Relaxed crystal structures

Rb2SiSeS2 (C2/m), relaxed in r2SCAN+rVV10:
{"group": "C2/m", "cell": {"a": 13.503, "b": 6.91, "c": 9.65, "beta": 125.52}, "sites": [["Rb", "4i", 0.0859, 0, 0.3569], ["Rb", "4i", 0.3103, 0, 0.1964], ["Si", "4i", 0.3871, 0, 0.8224], ["Se", "4i", 0.205, 0, 0.7751], ["S", "4g", 0, 0.2657, 0], ["S", "4i", 0.3888, 0, 0.6093]]}

Rb2SiSeS2 (P-1), relaxed in r2SCAN+rVV10:
{"group": "P-1", "cell": {"a": 9.596, "b": 6.912, "c": 7.434, "alpha": 65.58, "beta": 121.71, "gamma": 89.85}, "sites": [["Rb", "2i", 0.1442, 0.0855, 0.3293], ["Rb", "2i", 0.3006, 0.3419, 0.8669], ["Si", "2i", 0.3226, 0.6208, 0.2737], ["Se", "2i", 0.2782, 0.8236, 0.9158], ["S", "2i", 0.1066, 0.6114, 0.2727], ["S", "2i", 0.4912, 0.2877, 0.4582]]}

Ag2HgSiSeS3 (Pmn21), relaxed in r2SCAN+rVV10:
{"group": "Pmn2_1", "cell": {"a": 7.618, "b": 7.068, "c": 6.734}, "sites": [["Ag", "4b", 0.283, 0.3292, 0.01], ["Hg", "2a", 0, 0.8669, -0.0256], ["Si", "2a", 0, 0.1791, 0.4715], ["S", "2a", 0, 0.8989, 0.3599], ["Se", "2a", 0, 0.1994, 0.8098], ["S", "4b", 0.2266, 0.3338, 0.3758]]}

Ag2CdSiSeS3 (Pmn21), relaxed in r2SCAN+rVV10:
{"group": "Pmn2_1", "cell": {"a": 7.623, "b": 7.063, "c": 6.705}, "sites": [["Ag", "4b", 0.281, 0.3279, 0.01], ["Cd", "2a", 0, 0.858, 0.9798], ["Si", "2a", 0, 0.1796, 0.4747], ["S", "2a", 0, 0.8998, 0.3597], ["Se", "2a", 0, 0.1914, 0.8135], ["S", "4b", 0.227, 0.3334, 0.3785]]}
